Relaxed structures from a DFT study of Al on Zn's site next to Li on Zn's site in ZnO (P63mc)

They can include metastable forms, forms that only their symmetry keeps from distorting, and reference structures, such as a clean host or a free molecule. Many lattices were held, and may come from another functional. Learned potentials proposed many of the starting structures, and made any amorphous part.

A supercell with the defect (1 Al, 1 Li, 70 O and 68 Zn atoms), relaxed in r2SCAN:
140
Lattice="0 11.2078 -5.2115 8.0885 -8.4059 -5.2115 -8.0885 -8.4059 -5.2115" pbc="T T T"
O 0 -9.329 -13.664
O 0.002 -3.746 -13.669
Zn -0.009 -7.47 -13.036
Zn -1.626 -4.663 -13.024
Zn 1.612 -4.667 -13.041
Zn -0.002 -1.87 -13.026
Zn 3.234 -1.875 -13.038
Zn -3.259 -1.831 -13.042
O 0.013 -13.101 -11.053
O -1.618 -10.277 -11.053
O 1.614 -10.27 -11.056
O 0.009 -7.464 -11.074
O 3.22 -7.46 -11.09
O 1.615 -4.685 -11.08
O 0.002 -1.875 -11.051
O 3.235 -1.871 -11.061
O 1.621 0.935 -11.053
O 4.879 0.935 -11.054
O -3.232 -7.482 -11.044
O -1.619 -4.666 -11.048
O -3.247 -1.844 -11.045
O -1.637 0.932 -11.046
O -5.004 1.022 -10.951
Zn -4.864 -0.899 -10.459
Zn -3.268 1.856 -10.463
Zn -0.004 -14.955 -10.432
Zn -1.615 -12.146 -10.424
Zn 1.613 -12.135 -10.423
Zn -0.011 -9.338 -10.419
Zn -1.622 -6.539 -10.42
Zn 1.616 -6.538 -10.406
Zn -3.238 -3.717 -10.428
Zn 0.003 -3.741 -10.419
Zn 3.231 -3.739 -10.435
Zn -1.615 -0.936 -10.418
Zn 1.617 -0.934 -10.422
Zn 4.846 -0.936 -10.422
Al -6.46 1.861 -10.431
Zn -0.009 1.862 -10.426
Zn 3.242 1.865 -10.422
Zn 6.475 1.876 -10.423
O -6.487 1.873 -8.627
O 3.236 -9.336 -8.454
O 4.852 -6.539 -8.457
O 3.231 -3.741 -8.462
O 6.471 -3.733 -8.45
O -4.86 -0.929 -8.461
O 1.62 -0.933 -8.451
O 4.854 -0.931 -8.453
O -3.239 1.868 -8.462
O 6.473 1.87 -8.451
O -4.86 4.657 -8.458
O -1.604 -12.15 -8.449
O 1.618 -12.146 -8.448
O -3.242 -9.347 -8.424
O -0.001 -9.342 -8.446
O -4.86 -6.532 -8.424
O -1.617 -6.533 -8.444
O 1.618 -6.536 -8.44
O -6.474 -3.731 -8.45
O -3.234 -3.729 -8.443
O 0.007 -3.735 -8.445
O -1.613 -0.935 -8.439
O 0.001 1.865 -8.444
O 3.24 1.869 -8.445
O -1.615 4.671 -8.447
O 1.613 4.671 -8.436
O 4.857 4.677 -8.44
Li -4.857 -10.268 -7.833
Zn -1.653 -10.272 -7.828
Zn 1.614 -10.276 -7.822
Zn 4.849 -10.278 -7.824
Zn -3.238 -7.509 -7.839
Zn -0.007 -7.477 -7.817
Zn 3.238 -7.469 -7.81
Zn -4.854 -4.662 -7.828
Zn -1.613 -4.668 -7.815
Zn 1.619 -4.665 -7.796
Zn 4.848 -4.665 -7.819
Zn -6.469 -1.868 -7.823
Zn -3.239 -1.859 -7.821
Zn 0.008 -1.865 -7.803
Zn 3.237 -1.873 -7.817
Zn 6.464 -1.865 -7.812
Zn -4.851 0.934 -7.85
Zn -1.618 0.937 -7.818
Zn 1.622 0.932 -7.808
Zn 4.849 0.93 -7.804
Zn -3.226 3.734 -7.831
Zn 0.003 3.734 -7.815
Zn 3.235 3.743 -7.819
Zn -1.624 6.537 -7.824
Zn 1.648 6.564 -7.837
O 3.241 -1.872 -5.858
O -3.234 3.742 -5.85
O -6.475 -7.643 -5.775
O -3.239 -7.473 -5.842
O 0.004 -7.475 -5.836
O 3.24 -7.475 -5.835
O 6.472 -7.475 -5.847
O -4.871 -4.692 -5.84
O -1.617 -4.667 -5.834
O 1.624 -4.667 -5.826
O 4.852 -4.666 -5.845
O -3.239 -1.866 -5.838
O 0.008 -1.87 -5.831
O -1.62 0.931 -5.833
O 1.621 0.928 -5.832
O -0.003 3.731 -5.833
O 3.24 3.733 -5.834
O 1.613 6.543 -5.841
O -1.606 6.563 -5.84
O 0.143 9.428 -5.772
Zn -4.847 -6.551 -5.225
Zn -1.617 -6.541 -5.221
Zn 1.621 -6.535 -5.202
Zn 4.851 -6.525 -5.206
Zn -3.244 -3.742 -5.221
Zn 0.006 -3.736 -5.195
Zn 3.241 -3.715 -5.154
Zn 4.838 -0.953 -5.155
Zn -4.856 -0.924 -5.221
Zn -1.608 -0.942 -5.203
Zn 1.643 -0.95 -5.167
Zn -3.241 1.87 -5.224
Zn 0.006 1.86 -5.201
Zn 3.239 1.863 -5.203
Zn -1.616 4.68 -5.219
Zn 1.62 4.674 -5.223
Zn 0.012 7.472 -5.215
O -3.243 -3.74 -3.241
O -0.01 -3.73 -3.21
O 3.237 -3.722 -3.212
O -1.607 -0.949 -3.213
O 1.627 -0.94 -3.22
O 0.016 1.862 -3.21
Zn 0.047 -1.858 -2.624
Zn -1.617 0.93 -2.621
Zn 1.636 0.888 -2.633
Zn 0 3.738 -2.613

A supercell with the defect (1 Li, 70 O and 69 Zn atoms, charge -1), relaxed in r2SCAN:
140
Lattice="0 11.2078 -5.2115 8.0885 -8.4059 -5.2115 -8.0885 -8.4059 -5.2115" pbc="T T T"
O 0.001 -9.341 -13.661
O -0.006 -3.729 -13.653
Zn 0.002 -7.471 -13.034
Zn -1.619 -4.668 -13.026
Zn 1.616 -4.67 -13.035
Zn -3.235 -1.861 -13.019
Zn -0.012 -1.859 -13.019
Zn 3.232 -1.868 -13.034
O -0.007 -13.073 -11.053
O -1.62 -10.275 -11.068
O -3.236 -7.474 -11.064
O -0.007 -7.476 -11.054
O 3.228 -7.477 -11.058
O 1.611 -4.67 -11.05
O 3.23 -1.861 -11.051
O 4.853 0.942 -11.054
O 1.611 -10.278 -11.049
O -1.621 -4.676 -11.049
O -3.235 -1.88 -11.045
O -0.01 -1.871 -11.044
O -4.854 0.932 -11.045
O -1.617 0.933 -11.046
O 1.616 0.943 -11.048
Zn 0.001 -14.942 -10.421
Zn -1.621 -12.135 -10.421
Zn 1.615 -12.147 -10.419
Zn -0.008 -9.344 -10.421
Zn -1.624 -6.544 -10.417
Zn 1.617 -6.543 -10.435
Zn -3.235 -3.735 -10.413
Zn -0.007 -3.734 -10.42
Zn 3.236 -3.736 -10.441
Zn -4.836 -0.892 -10.425
Zn -1.635 -0.891 -10.424
Zn 1.603 -0.926 -10.431
Zn 4.853 -0.93 -10.436
Zn -6.426 1.861 -10.428
Li -3.235 1.869 -10.415
Zn -0.043 1.861 -10.428
Zn 3.229 1.873 -10.429
Zn 6.478 1.873 -10.429
O -3.236 -9.339 -8.471
O 1.614 -6.54 -8.451
O 4.853 -6.54 -8.464
O 3.234 -3.739 -8.456
O 6.473 -3.739 -8.456
O 4.853 -0.933 -8.456
O -1.623 -12.134 -8.45
O 1.61 -12.137 -8.44
O -0.009 -9.34 -8.449
O 3.231 -9.341 -8.448
O -4.848 -6.545 -8.445
O -1.623 -6.544 -8.446
O -6.468 -3.742 -8.44
O -3.235 -3.744 -8.434
O -0.003 -3.742 -8.44
O -4.855 -0.943 -8.437
O -1.614 -0.942 -8.437
O 1.617 -0.935 -8.449
O -6.479 1.87 -8.44
O -3.235 1.868 -8.436
O 0.009 1.871 -8.441
O 3.236 1.871 -8.45
O 6.469 1.871 -8.449
O -4.86 4.678 -8.439
O -1.61 4.678 -8.437
O 1.625 4.677 -8.442
O 4.853 4.674 -8.447
Zn -4.824 0.95 -7.856
Zn -1.644 0.952 -7.855
Zn -3.237 3.706 -7.857
Zn -4.831 -10.261 -7.767
Zn -1.639 -10.261 -7.767
Zn 1.604 -10.268 -7.813
Zn 4.853 -10.27 -7.823
Zn -3.235 -7.496 -7.767
Zn -0.007 -7.476 -7.813
Zn 3.235 -7.47 -7.829
Zn -4.852 -4.685 -7.804
Zn -1.618 -4.685 -7.804
Zn 1.618 -4.673 -7.82
Zn 4.853 -4.673 -7.832
Zn -6.468 -1.87 -7.818
Zn -3.236 -1.869 -7.817
Zn -0.002 -1.87 -7.818
Zn 3.235 -1.87 -7.831
Zn 6.471 -1.87 -7.831
Zn 1.615 0.934 -7.822
Zn 4.853 0.935 -7.826
Zn 0.002 3.737 -7.823
Zn 3.237 3.738 -7.815
Zn -1.614 6.538 -7.821
Zn 1.631 6.546 -7.808
O 4.853 -4.667 -5.851
O 3.237 -1.869 -5.856
O -6.48 -7.467 -5.836
O -3.235 -7.471 -5.832
O 0.009 -7.467 -5.836
O 3.239 -7.466 -5.847
O 6.468 -7.465 -5.847
O -4.86 -4.675 -5.828
O -1.61 -4.676 -5.828
O 1.625 -4.668 -5.841
O -3.235 -1.875 -5.833
O 0.007 -1.873 -5.837
O -1.611 0.929 -5.847
O 1.624 0.93 -5.842
O -3.236 3.743 -5.849
O 0.008 3.736 -5.839
O 3.239 3.729 -5.837
O -1.612 6.545 -5.839
O 1.628 6.534 -5.832
O 0.002 9.349 -5.836
Zn -4.827 -6.575 -5.215
Zn -1.645 -6.575 -5.213
Zn 1.617 -6.537 -5.211
Zn 4.853 -6.531 -5.214
Zn -3.236 -3.751 -5.212
Zn 0.003 -3.743 -5.207
Zn 3.24 -3.73 -5.209
Zn -4.856 -0.935 -5.221
Zn -1.614 -0.935 -5.221
Zn 1.625 -0.937 -5.209
Zn 4.853 -0.935 -5.217
Zn -3.236 1.866 -5.245
Zn 0.002 1.863 -5.222
Zn 3.241 1.861 -5.205
Zn -1.618 4.67 -5.229
Zn 1.625 4.672 -5.209
Zn 0.014 7.479 -5.219
O -3.235 -3.733 -3.23
O 0.008 -3.732 -3.228
O 3.241 -3.728 -3.238
O -1.613 -0.935 -3.237
O 1.627 -0.934 -3.237
O 0.004 1.866 -3.239
Zn 0.014 -1.862 -2.602
Zn -1.617 0.936 -2.617
Zn 1.623 0.93 -2.601
Zn 0 3.733 -2.609
